Relaxed structures from a DFT study of an interstitial N2 molecule in amorphous In-Ga oxide (In:Ga = 1:5)

They can include metastable forms and reference structures, such as a clean host or a free molecule. Learned potentials proposed many of the starting structures, and made any amorphous part.

A periodic cell (Ga60In12N2O108), relaxed in r2SCAN:
182
Lattice="12.9709 0 0 0 12.9709 0 0 0 12.9709" pbc="T T T"
O 8.387 0.289 0.018
O 5.873 1.778 0.076
O 7.503 8.238 0.127
O 5.807 10.974 0.089
N 11.525 0.481 0.151
O 9.169 10.668 0.183
Ga 6.542 12.841 0.186
Ga 4.02 1.316 0.32
O 12.832 6.203 0.335
Ga 11.803 7.72 0.332
O 12.695 9.323 0.339
Ga 0.299 3.015 0.358
O 6.249 5.297 0.365
O 2.418 7.571 0.389
O 0.459 11.678 0.498
Ga 9.029 1.983 0.583
Ga 4.679 6.273 0.562
O 10.239 5.436 0.68
O 1.682 4.218 0.81
N 10.937 12.823 0.83
Ga 1.339 0.273 0.876
O 3.106 12.84 0.857
O 7.973 3.4 1.039
In 5.918 3.45 1.488
O 11.99 3.637 1.546
Ga 4.998 11.034 1.736
O 0.425 1.568 1.835
O 3.886 2.38 1.873
Ga 11.907 5.478 1.913
Ga 0.074 10.454 1.917
O 5.684 12.763 1.917
Ga 9.608 10.726 1.966
O 5.004 7.463 2.071
O 11.3 7.458 2.128
Ga 2.808 3.847 2.238
In 8.938 4.832 2.192
O 4.327 4.99 2.155
In 7.022 8.31 2.237
O 9.869 1.861 2.264
In 2.796 8.255 2.336
O 3.475 10.239 2.448
Ga 11.763 2.141 2.643
O 11.327 10.722 2.635
O 8.305 6.737 2.771
O 0.913 9.047 2.844
O 8.952 9.232 2.791
O 6.269 10.185 2.833
O 8.735 12.055 2.974
O 0.383 6.038 3.068
O 0.998 11.763 3.054
O 6.248 2.471 3.288
O 11.468 0.445 3.513
In 4.9 0.946 3.499
O 10.65 5.24 3.472
Ga 9.854 7.677 3.502
Ga 4.782 6.328 3.639
Ga 12.768 7.751 3.603
Ga 9.63 0.563 3.723
O 3.024 6.865 3.835
Ga 2.553 11.114 3.815
Ga 7.276 11.292 3.895
O 2.141 3.961 3.984
O 7.842 4.524 4.014
Ga 0.108 12.934 4.184
O 12.112 2.87 4.335
O 3.59 12.514 4.341
O 6.265 7.457 4.507
O 11.311 8.464 4.471
O 1.333 1.234 4.57
Ga 1.587 5.773 4.559
Ga 7.28 2.958 4.686
In 10.959 10.485 4.723
O 6.382 12.709 4.716
Ga 7.606 6.161 4.841
O 8.719 1.721 4.85
Ga 11.315 4.399 4.93
O 5.055 5.152 5.049
O 3.942 2.083 5.075
Ga 0.856 2.942 5.129
O 9.156 7.134 5.249
O 0.735 7.307 5.235
O 7.814 10.281 5.341
Ga 3.845 3.83 5.524
O 2.17 10.344 5.458
O 12.418 11.802 5.527
O 9.746 12.346 5.584
Ga 2.864 0.68 5.702
O 0.04 4.787 5.697
O 2.594 5.202 6.184
O 6.696 2.298 6.347
In 6.65 8.8 6.27
Ga 8.043 0.937 6.392
O 5.188 10.36 6.408
Ga 5.724 12.132 6.351
O 10.352 4.254 6.541
O 7.765 5.529 6.622
Ga 1.383 8.255 6.617
O 10.269 9.89 6.59
O 3.22 8.178 6.728
Ga 3.473 10.007 6.794
O 1.651 12.805 6.776
O 1.586 2.623 6.861
Ga 9.556 6.094 6.859
O 12.961 9.435 6.887
Ga 8.732 10.975 6.911
Ga 0.832 11.145 6.858
Ga 11.117 12.66 6.879
O 4.283 0.052 7.019
In 4.214 6.332 6.993
O 11.314 6.791 7.004
O 11.675 1.477 7.051
Ga 12.818 5.774 7.274
Ga 11.351 8.608 7.303
O 7.349 12.426 7.256
O 4.418 3.837 7.385
Ga 10.461 2.735 7.625
O 5.87 7.393 7.59
O 9.012 1.545 7.849
Ga 5.894 2.895 7.931
O 7.745 9.739 7.942
O 0.915 7.107 8.045
In 0.589 1.079 8.07
O 2.208 10.392 8.076
O 12.523 12.029 8.072
In 2.329 4.076 8.187
O 9.882 11.949 8.245
O 0.119 4.566 8.634
In 7.172 6.105 8.595
O 9.177 6.684 8.655
Ga 3.975 0.232 8.837
O 7.17 3.966 8.783
O 3.342 5.834 8.885
O 5.235 1.602 9.135
O 11.134 8.802 9.155
Ga 8.859 0.282 9.349
O 2.333 0.877 9.308
O 10.324 3.148 9.444
In 11.52 10.874 9.436
Ga 2.04 6.934 9.522
Ga 7.66 10.07 9.706
O 4.014 11.568 9.696
Ga 8.489 3.246 9.881
O 12.903 1.705 9.956
Ga 2.429 10.437 9.957
Ga 10.148 7.472 10.102
O 2.261 3.61 10.226
O 2.628 8.49 10.239
O 7.74 1.622 10.308
Ga 12.69 5.023 10.389
O 0.624 10.691 10.434
O 8.279 11.692 10.374
O 10.26 0.466 10.613
O 6.6 6.527 10.59
O 8.565 8.701 10.618
O 6.062 9.708 10.584
Ga 1.747 1.857 10.75
O 11.012 5.806 10.655
Ga 11.282 2.076 10.775
Ga 5.913 1.723 10.921
O 1.101 6.15 10.933
O 5.606 3.685 11.025
O 8.531 4.534 11.221
Ga 3.77 3.898 11.267
Ga 4.971 11.133 11.32
O 11.077 11.051 11.433
O 5.698 12.886 11.438
Ga 6.451 8.135 11.531
Ga 6.804 5.002 11.62
O 3.599 2.05 11.669
O 12.33 3.726 11.684
O 3.279 10.368 11.81
Ga 9.468 12.083 11.801
Ga 10.326 4.601 12.04
O 10.516 7.994 12.038
Ga 3.252 8.551 11.982
Ga 12.804 10.676 12.062
O 10.148 2.668 12.236
O 3.491 5.375 12.322
O 1.075 1.552 12.424
O 4.855 7.78 12.366
Ga 9.037 8.976 12.419
Ga 1.633 5.903 12.766

A periodic cell (Ga60In12N2O108), relaxed in HSE06:
182
Lattice="12.9709 0 0 0 12.9709 0 0 0 12.9709" pbc="T T T"
O 8.38 0.295 0.021
N 11.509 0.472 0.146
O 5.865 1.788 0.07
O 7.501 8.251 0.117
O 5.802 10.997 0.087
O 9.194 10.67 0.184
Ga 6.534 12.856 0.184
Ga 4.016 1.323 0.326
O 6.238 5.262 0.344
O 12.835 6.213 0.345
Ga 11.793 7.717 0.338
O 12.663 9.332 0.348
Ga 0.296 3.02 0.36
O 2.431 7.572 0.39
O 0.45 11.675 0.508
Ga 9.039 1.985 0.593
Ga 4.687 6.256 0.564
O 10.236 5.419 0.684
Ga 1.324 0.281 0.848
O 1.68 4.22 0.815
N 10.95 12.812 0.835
O 3.084 12.856 0.835
O 7.982 3.386 1.091
In 5.924 3.437 1.49
O 11.995 3.631 1.549
Ga 5.008 11.035 1.739
O 0.421 1.56 1.828
O 3.889 2.385 1.875
Ga 11.904 5.469 1.914
Ga 0.063 10.453 1.926
O 5.653 12.777 1.906
Ga 9.611 10.722 1.975
O 11.29 7.441 2.129
O 5.025 7.45 2.067
Ga 2.816 3.852 2.236
In 8.939 4.843 2.201
O 4.338 4.986 2.153
In 7.028 8.305 2.222
O 9.888 1.831 2.261
In 2.797 8.262 2.327
O 3.492 10.234 2.464
Ga 11.772 2.137 2.649
O 11.322 10.728 2.656
O 8.298 6.738 2.77
O 0.913 9.034 2.82
O 8.948 9.219 2.767
O 6.288 10.183 2.811
O 8.735 12.043 2.983
O 0.37 6.034 3.077
O 0.99 11.74 3.077
O 6.227 2.478 3.299
O 11.477 0.454 3.54
In 4.897 0.947 3.506
O 10.652 5.205 3.462
Ga 9.855 7.687 3.494
Ga 4.785 6.332 3.638
Ga 12.771 7.748 3.596
Ga 9.64 0.546 3.722
O 3.025 6.865 3.805
Ga 2.557 11.114 3.818
Ga 7.278 11.277 3.9
O 2.143 3.965 3.979
O 7.842 4.522 4.022
Ga 0.116 12.931 4.191
O 12.131 2.875 4.336
O 3.578 12.527 4.333
O 11.318 8.478 4.447
O 6.273 7.452 4.523
O 1.331 1.231 4.589
Ga 1.59 5.777 4.552
Ga 7.286 2.951 4.677
In 10.998 10.485 4.745
O 6.353 12.679 4.701
O 8.699 1.687 4.843
Ga 7.62 6.164 4.842
Ga 11.327 4.398 4.928
O 3.933 2.086 5.082
Ga 0.869 2.946 5.128
O 5.038 5.166 5.051
O 9.19 7.103 5.225
O 0.748 7.317 5.22
O 7.8 10.265 5.346
Ga 3.846 3.836 5.527
O 2.179 10.356 5.466
O 12.434 11.807 5.543
O 9.771 12.315 5.584
Ga 2.866 0.675 5.703
O 0.04 4.801 5.696
O 2.594 5.203 6.177
In 6.63 8.804 6.282
Ga 5.724 12.124 6.349
Ga 8.036 0.953 6.407
O 6.706 2.316 6.352
O 5.182 10.357 6.424
O 10.368 4.253 6.541
O 7.786 5.552 6.627
Ga 1.38 8.256 6.61
O 10.27 9.873 6.588
O 3.215 8.179 6.719
Ga 3.468 10.003 6.799
O 1.659 12.813 6.793
O 1.565 2.641 6.871
Ga 9.572 6.101 6.857
O 12.967 9.441 6.885
Ga 8.741 10.969 6.898
Ga 0.843 11.152 6.873
Ga 11.122 12.654 6.887
O 4.287 0.043 7.021
In 4.201 6.338 6.992
O 11.32 6.803 7.015
O 11.674 1.467 7.066
O 7.356 12.425 7.228
Ga 12.818 5.779 7.273
Ga 11.362 8.615 7.32
O 4.411 3.842 7.385
Ga 10.47 2.735 7.625
O 5.87 7.373 7.577
O 9.024 1.541 7.847
Ga 5.886 2.905 7.933
O 7.738 9.752 7.94
O 0.912 7.116 8.037
In 0.59 1.084 8.071
O 2.214 10.391 8.084
O 12.526 12.025 8.081
In 2.324 4.082 8.182
O 9.889 11.945 8.245
O 0.123 4.593 8.643
In 7.186 6.115 8.587
O 9.182 6.697 8.653
Ga 3.962 0.232 8.835
O 7.164 3.978 8.78
O 3.319 5.842 8.864
O 5.227 1.604 9.127
O 11.143 8.813 9.165
Ga 8.876 0.281 9.348
O 2.327 0.882 9.313
O 10.315 3.147 9.439
In 11.534 10.876 9.443
Ga 2.022 6.933 9.52
Ga 7.666 10.075 9.704
O 4.002 11.577 9.708
O 12.897 1.719 9.944
Ga 8.483 3.247 9.872
Ga 2.429 10.43 9.968
Ga 10.148 7.481 10.105
O 2.273 3.607 10.208
O 2.62 8.48 10.243
O 7.735 1.622 10.281
Ga 12.678 5.032 10.395
O 8.287 11.696 10.369
O 0.628 10.684 10.454
O 10.254 0.479 10.621
O 6.618 6.529 10.58
O 8.575 8.714 10.616
O 6.074 9.713 10.59
Ga 1.737 1.869 10.746
O 11 5.808 10.662
Ga 11.28 2.087 10.773
Ga 5.919 1.721 10.904
O 1.098 6.145 10.937
O 5.591 3.676 11.007
O 8.516 4.514 11.225
Ga 3.761 3.894 11.272
Ga 4.971 11.137 11.318
O 11.083 11.074 11.423
O 5.69 12.897 11.439
Ga 6.453 8.132 11.525
Ga 6.788 4.994 11.597
O 3.565 2.067 11.693
O 12.322 3.729 11.68
O 3.297 10.346 11.803
Ga 9.464 12.09 11.801
Ga 10.312 4.601 12.041
O 10.507 7.992 12.046
Ga 3.265 8.533 11.974
Ga 12.794 10.677 12.072
O 10.144 2.673 12.237
O 3.485 5.367 12.329
O 1.037 1.556 12.409
O 4.861 7.754 12.354
Ga 9.037 8.985 12.416
Ga 1.631 5.906 12.771
